Relaxed structures from a DFT study of SiIN(CH3)2 adsorbed on Si-terminated HfSi(210) (axes b < c < a)

They can include metastable forms and reference structures, such as a clean host or a free molecule. Learned potentials proposed many of the starting structures, and made any amorphous part.

A slab (C2H6Hf24INSi25), relaxed in rev-vdW-DF2 with the first 20 atoms held:
59
Lattice="11.48 0 0 -4.7718 9.3161 0 0 0 22.5" pbc="T T F"
Si 0.788 1.233 6
Si 4.815 4.577 6
Si -1.598 5.891 6
Si 2.429 9.235 6
Hf 9.566 1.217 6.156
Hf 3.223 2.393 6.156
Hf 7.18 5.875 6.156
Hf 0.837 7.051 6.156
Hf 6.514 2.595 6.669
Hf 0.172 3.771 6.669
Hf 4.129 7.253 6.669
Hf -2.214 8.428 6.669
Si 4.923 0.411 6.825
Si 8.95 3.754 6.825
Si 2.537 5.069 6.825
Si 6.564 8.412 6.825
Si 2.329 3.303 8.543
Si 7.395 4.618 8.543
Si -0.057 7.961 8.543
Si 5.009 9.276 8.543
Hf -1.651 5.774 8.748
Hf 0.736 1.112 8.755
Hf 4.691 4.612 8.766
Hf 2.304 9.28 8.77
Hf 4.032 1.347 9.247
Hf 9.175 2.486 9.234
Hf 1.635 5.993 9.206
Hf 6.794 7.133 9.242
Si 0.069 3.763 9.337
Si -2.314 8.425 9.345
Si 6.454 2.527 9.406
Si 4.076 7.173 9.397
Hf 2.242 3.359 11.173
Hf 7.361 4.555 11.19
Hf -0.163 8.007 11.17
Si 2.522 7.973 11.246
Hf 4.994 9.203 11.209
Si -0.137 2.104 11.339
Si -2.533 6.748 11.333
Si 4.953 3.336 11.38
Hf 1.587 0.096 11.626
Hf -0.803 4.76 11.603
Hf 6.742 1.209 11.802
Hf 4.351 5.92 11.769
Si 9.046 2.607 11.987
Si 1.559 5.869 11.995
Si 6.696 7.2 12.047
Si 3.961 1.215 12.063
Si 3.85 8.894 13.465
H 0.983 8.062 14.019
N 7.084 0.413 14.068
H 8.29 2.071 14.676
I 3.897 6.43 14.714
C 1.233 8.91 14.672
H 5.107 0.215 14.806
C 7.402 1.52 15.014
H 6.551 2.219 15.053
H 1.555 8.516 15.652
H 7.584 1.123 16.027

A slab (C2H6Hf24INSi25), relaxed in rev-vdW-DF2 with the first 20 atoms held:
59
Lattice="11.48 0 0 -4.7718 9.3161 0 0 0 22.5" pbc="T T F"
Si 0.788 1.233 6
Si 4.815 4.577 6
Si -1.598 5.891 6
Si 2.429 9.235 6
Hf 9.566 1.217 6.156
Hf 3.223 2.393 6.156
Hf 7.18 5.875 6.156
Hf 0.837 7.051 6.156
Hf 6.514 2.595 6.669
Hf 0.172 3.771 6.669
Hf 4.129 7.253 6.669
Hf -2.214 8.428 6.669
Si 4.923 0.411 6.825
Si 8.95 3.754 6.825
Si 2.537 5.069 6.825
Si 6.564 8.412 6.825
Si 2.329 3.303 8.543
Si 7.395 4.618 8.543
Si -0.057 7.961 8.543
Si 5.009 9.276 8.543
Hf 4.688 4.615 8.749
Hf 2.299 9.275 8.75
Hf 0.742 1.112 8.751
Hf -1.652 5.772 8.761
Hf 9.182 2.483 9.243
Hf 1.644 6 9.236
Hf 6.796 7.145 9.239
Hf 4.036 1.339 9.251
Si 0.079 3.768 9.341
Si 4.067 7.185 9.347
Si 6.463 2.531 9.373
Si -2.317 8.441 9.416
Hf 2.253 3.391 11.172
Hf 7.398 4.545 11.177
Hf -0.123 7.999 11.214
Hf 5.013 9.186 11.181
Si -0.132 2.095 11.294
Si 4.993 3.361 11.309
Si 2.596 7.97 11.29
Si -2.522 6.75 11.359
Hf -0.777 4.757 11.621
Hf 4.352 5.899 11.609
Hf 6.782 1.242 11.748
Hf 1.552 0.095 11.876
Si 3.944 1.34 12.039
Si 9.094 2.562 12.049
Si 6.648 7.142 12.02
Si 1.629 5.854 12.053
Si 0.287 9.196 13.54
N 6.534 0.904 14.028
H 2.976 8.477 14.201
H 5.467 2.722 14.329
I 1.156 0.326 14.629
C 7.576 0.109 14.728
H 8.521 0.675 14.747
C 6.254 2.131 14.814
H 7.171 2.739 14.879
H 5.925 1.866 15.834
H 2.491 9.21 15.764

A slab (C2H6Hf24INSi25), relaxed in rev-vdW-DF2 with the first 20 atoms held:
59
Lattice="11.48 0 0 -4.7718 9.3161 0 0 0 22.5" pbc="T T F"
Si 0.788 1.233 6
Si 4.815 4.577 6
Si -1.598 5.891 6
Si 2.429 9.235 6
Hf 9.566 1.217 6.156
Hf 3.223 2.393 6.156
Hf 7.18 5.875 6.156
Hf 0.837 7.051 6.156
Hf 6.514 2.595 6.669
Hf 0.172 3.771 6.669
Hf 4.129 7.253 6.669
Hf -2.214 8.428 6.669
Si 4.923 0.411 6.825
Si 8.95 3.754 6.825
Si 2.537 5.069 6.825
Si 6.564 8.412 6.825
Si 2.329 3.303 8.543
Si 7.395 4.618 8.543
Si -0.057 7.961 8.543
Si 5.009 9.276 8.543
Hf 2.3 9.282 8.74
Hf 0.738 1.105 8.765
Hf 4.684 4.619 8.755
Hf -1.646 5.772 8.758
Hf 4.03 1.339 9.245
Hf 1.645 5.996 9.234
Hf 6.803 7.133 9.24
Hf 9.168 2.478 9.261
Si 0.07 3.759 9.349
Si 6.449 2.526 9.39
Si 4.069 7.191 9.354
Si -2.309 8.422 9.359
Hf 2.245 3.355 11.182
Hf 7.341 4.581 11.171
Hf -0.143 8.013 11.175
Hf 4.993 9.174 11.222
Si -0.135 2.105 11.328
Si 4.95 3.327 11.346
Si -2.532 6.754 11.34
Si 2.552 7.993 11.264
Hf 1.583 0.101 11.643
Hf -0.751 4.802 11.616
Hf 4.368 5.908 11.621
Hf 6.747 1.248 11.796
Si 9.057 2.717 12.031
Si 3.979 1.198 12.066
Si 1.637 5.883 12.059
Si 6.667 7.199 12.065
Si 9.09 0.832 13.576
N 7.298 0.93 14.056
H 2.428 8.123 14.211
H 7.182 3.036 14.38
H 0.96 8.984 14.746
C 2.061 9.011 14.74
C 6.841 2.101 14.846
H 5.74 2.102 14.895
I 10.365 1.59 15.638
H 2.429 8.993 15.781
H 7.248 2.053 15.87

A slab (C2H6Hf24INSi25), relaxed in rev-vdW-DF2 with the first 20 atoms held:
59
Lattice="11.48 0 0 -4.7718 9.3161 0 0 0 22.5" pbc="T T F"
Si 0.788 1.233 6
Si 4.815 4.577 6
Si -1.598 5.891 6
Si 2.429 9.235 6
Hf 9.566 1.217 6.156
Hf 3.223 2.393 6.156
Hf 7.18 5.875 6.156
Hf 0.837 7.051 6.156
Hf 6.514 2.595 6.669
Hf 0.172 3.771 6.669
Hf 4.129 7.253 6.669
Hf -2.214 8.428 6.669
Si 4.923 0.411 6.825
Si 8.95 3.754 6.825
Si 2.537 5.069 6.825
Si 6.564 8.412 6.825
Si 2.329 3.303 8.543
Si 7.395 4.618 8.543
Si -0.057 7.961 8.543
Si 5.009 9.276 8.543
Hf 0.735 1.116 8.748
Hf 4.69 4.622 8.77
Hf -1.65 5.769 8.755
Hf 2.305 9.27 8.767
Hf 4.021 1.335 9.206
Hf 9.181 2.475 9.241
Hf 1.646 6.005 9.247
Hf 6.789 7.144 9.234
Si 0.072 3.767 9.345
Si -2.317 8.421 9.337
Si 6.462 2.515 9.396
Si 4.068 7.184 9.407
Hf 2.224 3.349 11.17
Si 4.908 3.314 11.246
Hf 7.381 4.544 11.209
Hf -0.143 8.017 11.173
Hf 4.975 9.213 11.189
Si -0.147 2.09 11.333
Si -2.523 6.762 11.338
Si 2.567 7.994 11.382
Hf 1.583 0.101 11.603
Hf -0.798 4.754 11.626
Hf 6.737 1.262 11.766
Hf 4.356 5.867 11.803
Si 3.945 1.21 11.995
Si 9.081 2.541 12.047
Si 6.66 7.264 11.986
Si 1.575 5.873 12.063
Si 6.236 4.226 13.462
H 3.362 3.406 14.013
N 4.699 5.067 14.065
I 6.279 1.773 14.717
C 3.621 4.249 14.67
H 5.908 6.723 14.665
H 2.727 4.874 14.815
C 5.025 6.17 15.011
H 4.172 6.868 15.059
H 3.948 3.846 15.645
H 5.216 5.771 16.022

A slab (C2H6Hf24INSi25), relaxed in rev-vdW-DF2 with the first 20 atoms held:
59
Lattice="11.48 0 0 -4.7718 9.3161 0 0 0 22.5" pbc="T T F"
Si 0.788 1.233 6
Si 4.815 4.577 6
Si -1.598 5.891 6
Si 2.429 9.235 6
Hf 9.566 1.217 6.156
Hf 3.223 2.393 6.156
Hf 7.18 5.875 6.156
Hf 0.837 7.051 6.156
Hf 6.514 2.595 6.669
Hf 0.172 3.771 6.669
Hf 4.129 7.253 6.669
Hf -2.214 8.428 6.669
Si 4.923 0.411 6.825
Si 8.95 3.754 6.825
Si 2.537 5.069 6.825
Si 6.564 8.412 6.825
Si 2.329 3.303 8.543
Si 7.395 4.618 8.543
Si -0.057 7.961 8.543
Si 5.009 9.276 8.543
Hf -1.652 5.772 8.746
Hf 0.736 1.113 8.754
Hf 4.69 4.607 8.76
Hf 2.307 9.28 8.766
Hf 4.031 1.346 9.247
Hf 9.173 2.49 9.242
Hf 1.638 5.995 9.204
Hf 6.794 7.133 9.228
Si 0.069 3.763 9.336
Si -2.315 8.423 9.343
Si 6.453 2.527 9.411
Si 4.073 7.171 9.407
Hf 2.235 3.354 11.172
Hf 7.359 4.556 11.19
Hf -0.17 8.011 11.175
Hf 4.982 9.201 11.216
Si -0.151 2.102 11.336
Si -2.527 6.748 11.326
Si 2.511 7.972 11.256
Si 4.944 3.342 11.39
Hf 1.583 0.1 11.617
Hf -0.819 4.749 11.602
Hf 6.739 1.224 11.785
Hf 4.324 5.928 11.8
Si 9.039 2.592 12.026
Si 1.543 5.862 11.973
Si 6.69 7.197 11.988
Si 3.949 1.221 12.055
Si 4.132 8.414 13.485
N 4.075 6.675 14.134
H 1.962 6.499 14.415
H 6.174 6.841 14.548
I 6.783 0.372 14.678
C 2.896 6.227 14.919
H 2.927 5.132 15.034
H 5.427 5.297 15.028
C 5.273 6.388 14.979
H 2.909 6.694 15.919
H 5.124 6.776 16.002
